Relaxed point defects in Ba3Zn2B3O9F (Pnma)

Each is one defect in a periodic cell, named by the atoms that it adds and removes. Nearby atoms may have rearranged, and its site needn't be the most stable one. Unless it was free, the lattice is the bulk crystal's, which may come from another functional.

F in place of one O atom (B24Ba24F9O71Zn16, charge +1), loosely relaxed in r2SCAN:
144
Lattice="-8.1255 0 7.138 -8.1255 0 -7.138 0 -17.3863 0" pbc="T T T"
Zn -8.658 -15.982 -6.495
Zn -8.658 -10.099 -6.496
O -10.21 -4.347 -5.305
O -8.845 -16.565 -4.697
O -8.847 -9.516 -4.698
Ba -8.434 -6.554 -4.679
Ba -8.432 -2.14 -4.678
Ba -10.689 -13.039 -4.557
O -10.738 -8.115 -4.414
O -10.736 -0.581 -4.414
B -10.157 -16.733 -4.291
B -10.159 -9.348 -4.291
B -10.658 -4.348 -4.012
F -8.066 -13.034 -3.943
O -5.372 -14.241 -3.773
O -5.351 -11.849 -3.765
O -10.828 -15.661 -3.73
O -10.828 -10.42 -3.729
O -5.401 -6.972 -3.41
O -5.401 -1.725 -3.408
O -10.882 -5.517 -3.3
O -10.878 -3.179 -3.297
B -5.579 -13.044 -3.25
F -8.098 -4.351 -3.127
B -6.114 -8.021 -2.872
Zn -11.649 -7.261 -2.92
Zn -3.507 -7.261 -2.917
Zn -11.647 -1.435 -2.92
Zn -3.508 -1.435 -2.916
B -6.114 -0.676 -2.87
O -5.569 -16.804 -2.746
O -5.57 -9.28 -2.749
Ba -5.569 -4.348 -2.591
Ba -7.916 -15.377 -2.478
Ba -7.914 -10.704 -2.476
O -7.425 -7.833 -2.47
O -7.425 -0.864 -2.469
F -6.098 -13.042 -1.883
O -14.144 -13.041 -1.804
O -10.118 -13.041 -1.733
O -2.021 -13.042 -1.719
Ba -11.903 -15.262 -1.099
Ba -3.69 -15.338 -1.085
Ba -11.901 -10.822 -1.098
Ba -3.689 -10.746 -1.085
O -11.484 -7.828 -1.11
O -3.344 -7.838 -1.108
O -11.484 -0.868 -1.11
O -3.344 -0.859 -1.106
Ba -9.62 -4.348 -0.978
Ba -1.504 -4.347 -0.985
O -9.62 -16.816 -0.823
O -1.469 -16.823 -0.829
O -9.62 -9.265 -0.822
O -1.468 -9.257 -0.83
B -10.181 -8.013 -0.696
B -2.034 -8.008 -0.701
Zn -7.583 -7.265 -0.655
Zn -7.583 -1.431 -0.654
B -10.18 -0.682 -0.697
B -2.034 -0.687 -0.7
B -9.654 -13.041 -0.445
B -1.543 -13.041 -0.442
F -12.168 -4.35 -0.448
F -4.042 -4.35 -0.449
O -14.941 -5.517 -0.264
O -6.827 -5.519 -0.261
O -14.938 -3.179 -0.266
O -6.824 -3.177 -0.265
O -1.333 -6.957 -0.153
O -1.334 -1.738 -0.153
O -9.471 -6.967 -0.144
O -9.472 -1.729 -0.144
O -14.904 -15.652 0.146
O -6.788 -15.616 0.114
O -6.787 -10.466 0.113
O -14.903 -10.43 0.146
O -9.423 -14.208 0.27
O -1.298 -14.209 0.276
O -9.419 -11.873 0.268
O -1.295 -11.872 0.272
F -4.147 -13.04 0.377
B -14.715 -4.347 0.446
B -6.6 -4.347 0.448
F -12.237 -13.039 0.512
Zn -8.672 -15.973 0.648
Zn -8.67 -10.108 0.647
B -14.2 -16.709 0.697
B -6.087 -16.675 0.674
B -14.199 -9.372 0.696
B -6.085 -9.408 0.673
O -6.646 -8.161 0.792
O -14.755 -8.126 0.822
O -14.755 -0.569 0.823
O -6.647 -0.536 0.794
Ba -14.789 -13.042 0.92
O -12.895 -16.504 1.105
O -4.787 -16.476 1.099
Ba -6.637 -13.042 1.082
O -12.895 -9.578 1.105
O -4.786 -9.607 1.099
Ba -12.483 -6.561 1.107
Ba -4.383 -6.572 1.099
Ba -12.482 -2.134 1.108
Ba -4.382 -2.123 1.097
O -14.268 -4.348 1.739
O -6.148 -4.346 1.738
O -10.203 -4.348 1.829
O -8.836 -16.498 2.466
O -8.833 -9.581 2.465
Ba -8.417 -6.56 2.462
Ba -8.419 -2.134 2.464
Ba -10.627 -13.042 2.599
O -10.701 -8.137 2.752
O -10.702 -0.558 2.753
B -10.14 -16.698 2.875
Zn -12.711 -16.035 2.925
Zn -4.601 -15.981 2.925
Zn -4.6 -10.099 2.925
Zn -12.707 -10.048 2.925
B -10.136 -9.382 2.875
B -10.653 -4.347 3.12
F -8.139 -13.038 3.181
O -5.347 -14.211 3.329
O -5.342 -11.87 3.334
O -10.851 -15.643 3.424
O -10.846 -10.437 3.425
O -5.412 -6.957 3.705
O -5.411 -1.738 3.707
O -10.884 -5.516 3.831
O -10.879 -3.178 3.833
B -5.57 -13.041 4.043
F -8.101 -4.35 4.013
B -6.108 -8.011 4.262
B -6.107 -0.684 4.263
O -5.541 -16.823 4.393
O -5.541 -9.258 4.392
Ba -5.57 -4.348 4.539
Ba -7.807 -15.296 4.676
Ba -7.807 -10.785 4.676
O -7.414 -7.833 4.674
O -7.414 -0.863 4.675
Zn -7.566 -7.268 6.486
Zn -7.566 -1.428 6.487

F in place of one Ba atom (B24Ba23F9O72Zn16, charge -3), relaxed in r2SCAN:
144
Lattice="-8.1255 0 7.138 -8.1255 0 -7.138 0 -17.3863 0" pbc="T T T"
Zn -8.592 -15.706 -6.463
Zn -8.597 -10.376 -6.474
O -10.212 -4.358 -5.303
O -8.824 -16.528 -4.715
O -8.829 -9.537 -4.735
Ba -8.422 -6.587 -4.709
Ba -8.436 -2.113 -4.706
Ba -10.66 -13.032 -4.64
O -10.683 -8.106 -4.402
O -10.682 -0.575 -4.404
B -10.123 -16.699 -4.297
B -10.126 -9.37 -4.309
F -8.205 -13.029 -4.001
B -10.66 -4.348 -4.009
O -10.828 -10.42 -3.752
O -10.833 -15.651 -3.744
O -5.039 -11.88 -3.376
O -5.377 -6.933 -3.393
O -5.345 -1.795 -3.404
O -5.132 -14.25 -3.33
O -10.908 -5.51 -3.294
O -10.875 -3.173 -3.304
F -8.114 -4.359 -3.134
B -6.138 -7.977 -2.888
Zn -11.629 -7.307 -2.922
Zn -3.498 -7.284 -2.896
Zn -11.626 -1.389 -2.93
Zn -3.476 -1.408 -2.9
B -6.115 -0.757 -2.895
O -5.63 -16.879 -2.793
B -5.563 -13.034 -2.849
O -5.65 -9.241 -2.792
Ba -5.589 -4.357 -2.58
Ba -7.85 -15.168 -2.508
Ba -7.903 -10.889 -2.499
O -7.439 -7.711 -2.487
O -7.413 -1.034 -2.496
O -13.311 -13.054 -2.074
O -6.407 -12.994 -1.764
O -2.156 -13.045 -1.718
O -10.028 -13.011 -1.646
O -3.312 -7.868 -1.101
O -11.498 -7.782 -1.09
O -11.484 -0.917 -1.095
O -3.302 -0.833 -1.098
Ba -3.708 -15.233 -1.048
Ba -11.976 -15.119 -0.954
Ba -11.999 -10.969 -0.951
Ba -3.719 -10.86 -1.049
Ba -9.609 -4.357 -0.983
Ba -1.463 -4.352 -0.978
O -9.62 -16.836 -0.82
O -1.381 -16.827 -0.788
O -9.65 -9.265 -0.804
O -1.391 -9.261 -0.799
B -1.995 -8.05 -0.69
B -10.199 -8.019 -0.682
Zn -7.603 -7.283 -0.652
Zn -7.595 -1.411 -0.652
B -10.182 -0.689 -0.69
B -1.986 -0.652 -0.683
B -1.436 -13.042 -0.483
F -4.025 -4.358 -0.452
F -12.144 -4.356 -0.443
B -9.646 -13.034 -0.342
O -14.97 -5.508 -0.295
O -6.878 -5.495 -0.259
O -14.926 -3.174 -0.291
O -1.332 -6.95 -0.152
O -6.799 -3.168 -0.238
O -9.484 -6.962 -0.133
O -9.474 -1.75 -0.137
O -1.324 -1.754 -0.147
O -14.868 -15.78 0.061
O -6.778 -15.707 0.143
O -14.868 -10.296 0.06
O -6.794 -10.357 0.16
O -1.612 -14.244 0.326
O -1.615 -11.84 0.325
O -9.437 -14.218 0.357
F -4.266 -13.05 0.426
O -9.436 -11.876 0.401
B -14.714 -4.347 0.42
B -6.588 -4.346 0.459
Zn -8.673 -15.972 0.648
F -12.141 -13.046 0.602
B -14.198 -16.765 0.727
B -6.079 -16.752 0.701
Zn -8.688 -10.114 0.662
B -14.198 -9.311 0.727
B -6.082 -9.317 0.707
O -6.639 -8.056 0.822
O -6.654 -0.616 0.827
Ba -6.764 -13.031 0.934
O -14.726 -8.041 0.885
O -14.73 -0.647 0.891
O -4.776 -16.612 1.122
O -4.779 -9.469 1.125
Ba -12.464 -6.572 1.145
Ba -4.329 -6.608 1.101
Ba -12.473 -2.119 1.128
Ba -4.35 -2.09 1.088
O -12.909 -16.557 1.194
O -12.912 -9.521 1.2
O -14.264 -4.357 1.716
O -6.11 -4.37 1.74
O -10.211 -4.35 1.863
O -8.81 -16.578 2.458
O -8.805 -9.476 2.462
Ba -8.38 -6.584 2.461
Ba -8.397 -2.111 2.474
O -10.664 -8.041 2.742
O -10.667 -0.635 2.727
Ba -10.764 -13.042 2.767
B -10.118 -16.762 2.866
Zn -4.595 -15.914 2.902
Zn -4.594 -10.169 2.902
B -10.113 -9.301 2.875
Zn -12.756 -15.909 2.972
O -5.532 -14.23 3.01
O -5.509 -11.865 3.012
Zn -12.75 -10.177 2.974
F -8.181 -13.035 3.211
B -10.634 -4.337 3.165
O -10.828 -15.734 3.427
O -10.818 -10.333 3.428
B -5.401 -13.049 3.739
O -5.382 -6.967 3.697
O -5.378 -1.736 3.691
O -10.907 -5.491 3.88
O -10.789 -3.163 3.888
F -8.072 -4.366 4.006
B -6.083 -8.027 4.255
B -6.078 -0.676 4.253
O -5.519 -16.818 4.366
O -5.526 -9.273 4.365
Ba -5.54 -4.354 4.548
Ba -7.773 -15.217 4.698
Ba -7.787 -10.855 4.695
O -7.378 -7.805 4.679
O -7.372 -0.897 4.679
F -8.035 -13.04 6.24
Zn -7.567 -7.331 6.51
Zn -7.561 -1.365 6.513

F in place of one B atom (B23Ba24F9O72Zn16, charge -2), relaxed in r2SCAN:
144
Lattice="-8.1255 0 7.138 -8.1255 0 -7.138 0 -17.3863 0" pbc="T T T"
Zn -8.632 -10.119 -6.486
Zn -8.585 -15.921 -6.423
O -8.854 -9.582 -4.67
Ba -8.438 -6.601 -4.676
Ba -8.427 -2.101 -4.667
O -8.845 -16.465 -4.616
Ba -10.684 -13.053 -4.475
O -10.709 -8.134 -4.401
O -10.678 -0.568 -4.405
B -10.156 -9.393 -4.271
B -10.149 -16.689 -4.236
O -5.529 -11.594 -4.148
B -10.67 -4.345 -4.064
F -8.197 -13.172 -3.998
O -10.897 -15.675 -3.68
O -10.892 -10.436 -3.743
O -5.379 -6.858 -3.475
O -10.912 -5.513 -3.363
O -10.924 -3.177 -3.356
O -5.364 -1.76 -3.422
F -8.11 -4.343 -3.136
Zn -11.671 -7.28 -2.964
Zn -11.653 -1.402 -2.956
B -6.048 -7.924 -2.886
Zn -3.505 -7.296 -2.943
Zn -3.478 -1.423 -2.903
B -6.059 -0.694 -2.872
O -5.468 -16.853 -2.745
F -5.44 -13.813 -2.688
O -5.404 -9.112 -2.717
Ba -7.519 -10.96 -2.633
Ba -5.564 -4.347 -2.601
O -7.363 -7.755 -2.498
O -7.369 -0.881 -2.475
Ba -7.69 -15.196 -2.447
O -10.114 -13.081 -1.687
O -2.031 -12.903 -1.647
O -6.276 -12.986 -1.324
Ba -3.891 -10.896 -1.17
Ba -11.864 -10.755 -1.116
O -3.351 -7.784 -1.112
O -11.445 -7.705 -1.137
O -11.463 -0.92 -1.142
O -3.32 -0.856 -1.092
Ba -11.94 -15.244 -1.042
Ba -3.736 -15.243 -1.036
Ba -1.487 -4.38 -1.002
Ba -9.636 -4.342 -1.007
O -9.634 -16.816 -0.821
O -1.547 -9.301 -0.782
O -9.626 -9.207 -0.838
O -1.426 -16.853 -0.722
B -10.151 -7.953 -0.72
B -2.065 -8.037 -0.683
Zn -7.55 -7.29 -0.672
Zn -7.578 -1.411 -0.666
B -10.173 -0.683 -0.714
B -2.017 -0.696 -0.656
F -12.155 -4.358 -0.492
F -4.033 -4.308 -0.464
B -9.73 -13.047 -0.374
B -1.524 -13.014 -0.381
O -14.852 -3.147 -0.357
O -14.993 -5.473 -0.328
O -6.726 -5.546 -0.264
O -6.906 -3.218 -0.317
O -9.42 -6.91 -0.167
O -9.459 -1.735 -0.16
O -1.344 -6.986 -0.134
O -1.349 -1.794 -0.139
O -14.861 -10.295 0.075
O -14.822 -15.725 0.168
O -6.823 -15.684 0.226
O -1.36 -14.263 0.211
O -6.8 -10.415 0.154
F -12.206 -12.94 0.283
O -9.533 -11.869 0.332
O -9.566 -14.21 0.382
O -1.188 -11.925 0.401
B -14.718 -4.314 0.382
B -6.582 -4.348 0.418
F -4.097 -13.021 0.569
Zn -8.702 -10.15 0.584
B -14.179 -9.243 0.644
B -14.179 -16.82 0.704
B -6.098 -16.735 0.733
Zn -8.734 -15.923 0.66
B -6.089 -9.371 0.695
O -6.623 -8.108 0.815
O -6.604 -0.627 0.802
O -14.813 -8.032 0.865
O -14.861 -0.623 0.901
O -12.835 -16.812 1.015
O -12.84 -9.315 0.973
Ba -14.693 -12.951 1.081
Ba -6.713 -13.035 1.141
O -4.783 -9.573 1.1
Ba -4.36 -6.583 1.076
Ba -12.477 -6.543 1.094
Ba -12.478 -2.152 1.09
Ba -4.33 -2.104 1.1
O -4.795 -16.531 1.152
O -14.303 -4.317 1.686
O -6.128 -4.289 1.707
O -10.232 -4.331 1.822
O -2.065 -4.336 1.795
O -8.812 -9.514 2.405
Ba -8.417 -6.59 2.437
Ba -8.402 -2.131 2.423
O -8.767 -16.603 2.456
O -13.253 -14.46 2.605
Ba -11.029 -13.006 2.666
O -10.671 -8.069 2.7
O -10.682 -0.59 2.741
Zn -12.723 -10.019 2.794
B -10.112 -9.328 2.835
B -10.054 -16.755 2.924
Zn -12.579 -16.174 2.852
Zn -4.652 -10.146 2.909
Zn -4.652 -15.946 2.958
B -10.639 -4.347 3.131
F -8.332 -13.076 3.199
O -5.333 -14.17 3.355
O -5.476 -11.833 3.416
O -10.818 -10.349 3.418
O -10.706 -15.734 3.569
O -5.439 -6.934 3.682
O -5.418 -1.703 3.685
O -10.842 -5.518 3.841
O -10.85 -3.182 3.857
F -8.089 -4.352 3.976
B -5.662 -13.036 4.085
B -6.132 -7.995 4.245
B -6.145 -0.673 4.26
O -5.616 -16.805 4.405
O -5.557 -9.228 4.37
Ba -5.555 -4.331 4.51
Ba -7.917 -15.232 4.733
Ba -7.912 -10.845 4.675
O -7.436 -7.8 4.666
O -7.443 -0.915 4.668
O -6.197 -13.095 5.332
Zn -7.588 -7.257 6.48
Zn -7.591 -1.417 6.495

F in place of one B atom (B23Ba24F9O72Zn16, charge +1, atomic moments summing to 0.8 μB), loosely relaxed in r2SCAN:
144
Lattice="-8.1255 0 7.138 -8.1255 0 -7.138 0 -17.3863 0" pbc="T T T"
Zn -8.72 -10.12 -6.471
Zn -8.609 -15.779 -6.449
O -10.234 -4.44 -5.284
O -8.791 -16.664 -4.793
O -8.843 -9.528 -4.668
Ba -8.464 -6.621 -4.649
Ba -8.529 -2.216 -4.642
Ba -10.693 -13.042 -4.538
O -10.732 -0.605 -4.466
B -10.117 -16.768 -4.381
O -10.721 -8.111 -4.35
B -10.151 -9.355 -4.245
F -8.115 -13.076 -4.053
O -5.129 -14.084 -3.96
B -10.707 -4.378 -4.002
O -10.765 -15.675 -3.853
O -5.484 -11.79 -3.692
O -10.841 -10.42 -3.706
O -5.34 -6.922 -3.4
O -5.407 -1.681 -3.412
O -11.037 -5.494 -3.255
O -10.865 -3.169 -3.33
B -5.552 -13.057 -3.119
F -8.145 -4.411 -3.113
B -6.076 -7.955 -2.851
Zn -11.7 -7.289 -2.897
Zn -3.46 -7.281 -2.916
Zn -11.643 -1.409 -2.947
B -6.171 -0.654 -2.898
O -5.686 -16.755 -2.806
Zn -3.537 -1.441 -2.823
O -5.546 -9.215 -2.722
Ba -7.973 -15.28 -2.495
Ba -7.828 -10.805 -2.467
O -7.379 -7.736 -2.455
Ba -5.608 -4.34 -2.545
O -7.466 -0.905 -2.482
O -10.162 -13.34 -1.785
O -5.994 -13.244 -1.844
O -14.1 -12.742 -1.819
Ba -12.019 -15.236 -1.141
Ba -3.806 -15.179 -1.11
Ba -11.847 -10.767 -1.12
Ba -3.842 -10.77 -1.115
O -11.487 -7.81 -1.077
O -3.342 -7.748 -1.083
O -11.5 -0.903 -1.13
O -3.391 -0.618 -1.088
Ba -1.563 -4.426 -0.969
Ba -9.653 -4.282 -0.976
O -9.715 -16.74 -0.869
O -1.236 -16.954 -0.773
O -1.594 -9.322 -0.772
O -9.555 -9.165 -0.82
B -10.17 -7.951 -0.678
B -2.061 -8.036 -0.658
B -2.089 -0.672 -0.672
B -10.214 -0.626 -0.716
Zn -7.615 -7.257 -0.63
Zn -7.59 -1.395 -0.649
B -9.642 -13.092 -0.544
B -1.524 -13.049 -0.446
F -12.215 -4.312 -0.421
F -4.084 -4.322 -0.425
O -15 -5.456 -0.304
O -9.314 -11.8 -0.16
O -6.766 -5.548 -0.202
O -15.13 -3.238 -0.178
O -6.992 -3.217 -0.239
O -1.526 -1.836 -0.189
O -1.295 -7.029 -0.104
O -9.504 -6.871 -0.119
O -9.478 -1.632 -0.114
O -15.025 -15.264 -0.04
O -6.883 -15.675 0.091
O -6.721 -10.428 0.12
O -14.956 -10.269 0.141
O -1.573 -14.278 0.228
O -1.065 -11.981 0.302
O -9.38 -14.084 0.397
F -12.137 -12.943 0.445
F -4.088 -12.933 0.431
B -14.714 -4.429 0.541
B -6.632 -4.35 0.478
O -14.827 -1.933 0.478
F -13.68 -17.064 0.632
B -6.106 -16.666 0.649
Zn -8.772 -15.914 0.613
Zn -8.632 -10.125 0.6
B -14.191 -9.284 0.719
B -6.08 -9.348 0.701
O -6.716 -8.141 0.85
O -6.548 -0.578 0.76
Ba -6.643 -13.049 0.933
O -14.667 -8.003 0.871
Ba -14.643 -12.808 1.009
O -4.827 -16.351 1.072
O -12.904 -9.583 1.126
O -4.767 -9.468 1.113
Ba -4.407 -6.569 1.123
Ba -4.346 -2.12 1.073
O -12.404 -16.622 1.244
Ba -12.377 -6.562 1.156
Ba -12.225 -2.161 1.209
O -14.208 -4.402 1.769
O -6.162 -4.292 1.763
O -10.252 -4.17 1.865
O -8.823 -16.551 2.408
O -8.866 -9.7 2.431
Ba -8.309 -2.144 2.411
Ba -8.405 -6.57 2.499
Ba -10.641 -13.042 2.587
O -10.651 -8.155 2.754
B -10.086 -16.777 2.921
Zn -4.557 -15.924 2.888
Zn -12.758 -10.09 2.948
Zn -4.618 -10.12 2.901
B -10.148 -9.429 2.861
O -10.571 -0.671 2.919
Zn -12.72 -15.925 3.02
F -8.101 -13.019 3.112
O -5.285 -11.925 3.135
B -10.683 -4.331 3.157
O -10.889 -10.445 3.435
O -10.795 -15.712 3.457
O -5.31 -14.236 3.564
O -5.471 -6.978 3.734
O -5.398 -1.757 3.67
O -10.725 -5.583 3.751
B -5.532 -12.946 4.039
O -11.109 -3.281 3.958
F -8.101 -4.307 4.051
B -6.076 -0.684 4.206
O -5.503 -16.833 4.323
B -6.14 -8.056 4.283
O -5.548 -9.288 4.39
Ba -7.769 -15.234 4.513
Ba -5.539 -4.346 4.519
O -7.395 -0.844 4.586
Ba -7.862 -10.812 4.702
O -7.445 -7.892 4.717
O -10.079 -12.952 5.401
Zn -7.868 -1.027 6.384
Zn -7.545 -7.29 6.52

O in place of one F atom (B24Ba24F7O73Zn16, charge -1), relaxed in r2SCAN:
144
Lattice="-8.1255 0 7.138 -8.1255 0 -7.138 0 -17.3863 0" pbc="T T T"
Zn -8.676 -15.956 -6.485
Zn -8.675 -10.128 -6.487
O -8.853 -16.548 -4.687
O -8.855 -9.537 -4.689
Ba -8.448 -6.581 -4.679
Ba -8.446 -2.119 -4.677
Ba -10.518 -13.039 -4.528
O -10.719 -8.109 -4.39
O -10.717 -0.588 -4.391
B -10.155 -16.725 -4.266
B -10.157 -9.359 -4.266
O -8.088 -13.041 -3.966
B -10.678 -4.347 -4.018
O -10.853 -15.67 -3.713
O -5.212 -14.211 -3.749
O -5.212 -11.869 -3.731
O -10.855 -10.414 -3.714
O -5.381 -6.951 -3.44
O -5.381 -1.743 -3.44
O -10.915 -5.516 -3.309
O -10.911 -3.18 -3.304
B -5.496 -13.045 -3.054
F -8.115 -4.351 -3.131
B -6.107 -7.996 -2.89
Zn -11.666 -7.283 -2.92
Zn -3.498 -7.282 -2.936
Zn -11.665 -1.412 -2.92
Zn -3.498 -1.415 -2.937
B -6.107 -0.697 -2.89
O -5.564 -16.831 -2.764
O -5.563 -9.248 -2.764
Ba -5.58 -4.35 -2.595
Ba -7.821 -15.15 -2.525
Ba -7.819 -10.929 -2.524
O -7.408 -7.766 -2.489
O -7.408 -0.927 -2.489
O -5.925 -13.051 -1.753
O -14.142 -13.044 -1.841
O -2.039 -13.045 -1.775
O -10.239 -13.043 -1.669
Ba -11.926 -15.23 -1.089
Ba -3.789 -15.235 -1.104
Ba -11.926 -10.849 -1.092
Ba -3.788 -10.846 -1.106
O -11.5 -7.804 -1.101
O -3.351 -7.808 -1.115
O -11.498 -0.892 -1.101
O -3.35 -0.889 -1.115
Ba -9.625 -4.352 -0.985
Ba -1.498 -4.352 -0.99
O -9.644 -16.816 -0.831
O -1.493 -16.825 -0.813
O -9.645 -9.265 -0.83
O -1.494 -9.258 -0.811
B -10.193 -8.016 -0.702
B -2.05 -8.012 -0.696
Zn -7.592 -7.29 -0.664
Zn -7.591 -1.405 -0.665
B -10.191 -0.678 -0.702
B -2.049 -0.685 -0.696
B -1.529 -13.044 -0.504
F -4.05 -4.351 -0.458
B -9.708 -13.041 -0.41
F -12.164 -4.352 -0.447
O -14.957 -5.517 -0.28
O -6.85 -5.518 -0.254
O -14.951 -3.18 -0.283
O -6.846 -3.178 -0.259
O -9.477 -6.963 -0.157
O -9.475 -1.732 -0.158
O -1.345 -6.956 -0.144
O -1.343 -1.741 -0.145
O -14.905 -15.675 0.162
O -6.778 -15.658 0.155
O -1.273 -14.217 0.182
O -1.263 -11.869 0.174
O -14.903 -10.409 0.161
O -6.777 -10.427 0.152
O -9.442 -14.21 0.289
O -9.442 -11.871 0.286
B -14.726 -4.348 0.431
B -6.607 -4.347 0.447
F -12.232 -13.038 0.504
F -4.047 -13.037 0.489
Zn -8.673 -15.966 0.616
Zn -8.671 -10.116 0.614
B -14.202 -16.725 0.713
B -6.077 -16.716 0.693
B -14.201 -9.359 0.714
B -6.077 -9.369 0.692
O -14.758 -8.106 0.833
O -6.635 -8.116 0.803
O -14.758 -0.592 0.832
O -6.634 -0.583 0.803
Ba -6.613 -13.037 0.979
O -12.896 -16.535 1.124
O -4.771 -16.537 1.109
Ba -14.801 -13.039 1.093
O -12.896 -9.549 1.126
O -4.772 -9.547 1.109
Ba -12.486 -6.572 1.105
Ba -4.366 -6.585 1.1
Ba -12.483 -2.127 1.109
Ba -4.363 -2.114 1.104
O -14.276 -4.346 1.723
O -6.137 -4.344 1.733
O -10.199 -4.347 1.828
O -2.096 -4.345 1.83
O -8.806 -16.547 2.434
O -8.805 -9.537 2.434
Ba -8.405 -6.575 2.446
Ba -8.408 -2.123 2.449
Ba -10.709 -13.041 2.615
O -10.675 -8.102 2.722
O -10.675 -0.596 2.722
B -10.107 -16.735 2.855
Zn -12.7 -15.982 2.934
Zn -4.614 -15.928 2.91
Zn -4.615 -10.154 2.91
Zn -12.699 -10.1 2.937
B -10.106 -9.349 2.856
F -8.165 -13.041 3.141
B -10.644 -4.349 3.122
O -5.439 -14.215 3.273
O -5.44 -11.866 3.276
O -10.802 -15.692 3.427
O -10.8 -10.392 3.43
O -5.429 -6.963 3.706
O -5.428 -1.734 3.707
O -10.87 -5.517 3.835
O -10.872 -3.182 3.837
B -5.62 -13.041 3.99
F -8.095 -4.349 4.01
B -6.121 -8.026 4.26
B -6.121 -0.67 4.26
O -5.552 -16.815 4.38
O -5.552 -9.267 4.38
Ba -5.561 -4.352 4.543
Ba -7.836 -15.26 4.68
Ba -7.834 -10.822 4.68
O -7.425 -7.835 4.678
O -7.425 -0.861 4.676
Zn -7.583 -7.286 6.493
Zn -7.581 -1.412 6.491

O in place of one Ba atom (B24Ba23F8O73Zn16, charge -2), loosely relaxed in r2SCAN:
144
Lattice="-8.1255 0 7.138 -8.1255 0 -7.138 0 -17.3863 0" pbc="T T T"
Zn -8.663 -10.321 -6.424
O -6.2 -4.519 -5.421
O -8.613 -15.134 -5.023
O -8.816 -9.479 -4.718
Ba -8.416 -6.572 -4.709
Ba -8.333 -2.124 -4.569
O -8.811 -16.509 -4.49
Ba -10.486 -13.095 -4.439
B -10.106 -9.335 -4.269
O -10.683 -8.088 -4.348
F -8.066 -12.415 -4.19
O -10.517 -0.597 -4.081
B -10.134 -16.681 -4.045
Zn -4.709 -15.944 -4.031
O -5.227 -12.006 -4.003
B -10.687 -4.355 -4.002
O -10.916 -15.634 -3.699
O -10.793 -10.399 -3.72
O -5.434 -1.924 -3.484
O -5.413 -6.986 -3.392
O -10.874 -5.547 -3.32
O -10.953 -3.22 -3.261
O -5.08 -14.21 -3.247
F -8.128 -4.365 -3.11
B -5.449 -12.916 -2.965
B -6.137 -8.043 -2.878
Zn -11.636 -7.282 -2.873
Zn -3.51 -7.224 -2.866
Zn -3.55 -1.368 -2.92
O -5.617 -9.306 -2.803
Zn -11.674 -1.465 -2.814
B -6.005 -0.847 -2.809
O -5.182 -17.149 -2.573
Ba -5.596 -4.399 -2.538
Ba -7.907 -10.752 -2.363
O -7.436 -7.819 -2.447
O -7.3 -0.964 -2.398
O -14.096 -12.924 -1.871
O -10.297 -12.924 -1.679
O -5.88 -12.525 -1.732
Ba -11.866 -15.211 -1.077
Ba -3.885 -15.192 -1.063
Ba -12.036 -10.833 -1.111
Ba -3.901 -10.702 -1.093
O -11.505 -7.872 -1.084
O -3.385 -7.92 -1.101
O -3.086 -1.576 -1.073
Ba -9.666 -4.422 -0.978
Ba -1.599 -4.208 -0.974
O -11.592 -0.977 -0.97
O -1.274 -14.28 -0.776
B -1.461 -12.913 -0.779
O -1.849 -16.955 -0.656
O -9.749 -16.898 -0.724
O -9.71 -9.364 -0.708
O -1.509 -9.323 -0.688
B -10.209 -8.092 -0.653
B -2.081 -8.079 -0.647
Zn -7.585 -7.257 -0.64
Zn -7.647 -1.39 -0.605
B -1.983 -0.916 -0.562
B -10.269 -0.752 -0.604
B -9.675 -13.056 -0.468
F -12.196 -4.549 -0.477
Zn -15.47 -1.331 -0.545
F -4.125 -4.45 -0.398
O -15.271 -5.368 -0.347
O -7.053 -5.411 -0.333
O -15.035 -15.857 -0.23
O -9.479 -7.037 -0.151
O -1.428 -6.965 -0.153
O -14.691 -3.109 -0.207
O -6.785 -3.107 -0.054
O -9.52 -1.828 -0.127
O -1.041 -1.711 0.064
O -9.038 -11.988 0.153
O -14.891 -10.389 0.157
Zn -0.683 -15.785 0.304
O -9.697 -14.24 0.259
O -0.996 -12.175 0.305
O -6.751 -10.286 0.269
O -6.731 -15.592 0.397
B -14.759 -4.343 0.431
Zn -8.653 -15.87 0.476
F -3.913 -13.053 0.534
F -12.221 -12.903 0.481
B -6.653 -4.371 0.494
B -14.271 -16.562 0.681
Zn -8.67 -10.174 0.714
B -14.233 -9.302 0.681
B -6.086 -16.734 0.783
B -6.048 -9.23 0.782
O -14.787 -8.041 0.762
O -6.581 -7.963 0.848
Ba -6.542 -12.96 0.938
O -6.701 -0.57 0.872
O -14.512 -0.502 0.936
Ba -14.714 -13.262 1.048
O -4.731 -16.674 1.107
O -12.925 -9.438 1.116
O -4.741 -9.402 1.19
Ba -12.44 -6.638 1.158
Ba -4.258 -6.577 1.183
Ba -12.44 -2.332 1.176
Ba -4.466 -2.181 1.169
O -13.226 -15.873 1.26
O -10.28 -4.647 1.813
O -6.149 -4.555 1.755
O -2.131 -4.32 1.837
O -8.924 -16.559 2.322
O -8.834 -9.453 2.459
Ba -8.362 -6.561 2.455
Ba -8.509 -2.031 2.484
Ba -10.734 -13.039 2.611
O -10.838 -0.527 2.672
B -10.211 -16.685 2.797
B -10.158 -9.268 2.838
O -10.657 -7.985 2.793
Zn -4.622 -15.926 2.86
Zn -12.807 -10.189 2.866
Zn -4.554 -10.133 2.933
F -8.135 -12.955 3.069
B -10.711 -4.395 3.089
O -5.231 -11.914 3.198
O -5.454 -14.241 3.318
O -10.893 -10.33 3.276
O -10.843 -15.644 3.433
O -10.852 -3.102 3.54
O -5.415 -1.798 3.722
O -5.401 -6.968 3.786
B -5.552 -13.015 3.974
O -11.052 -5.392 3.998
F -8.173 -4.289 4.006
O -5.513 -16.873 4.306
B -6.118 -8.034 4.29
B -6.1 -0.717 4.253
Ba -7.769 -15.295 4.411
O -5.574 -9.289 4.371
Ba -5.63 -4.357 4.56
Ba -7.882 -10.786 4.676
O -7.43 -7.841 4.688
O -7.393 -0.892 4.719
O -10.166 -12.352 5.266
Zn -7.665 -7.22 6.471
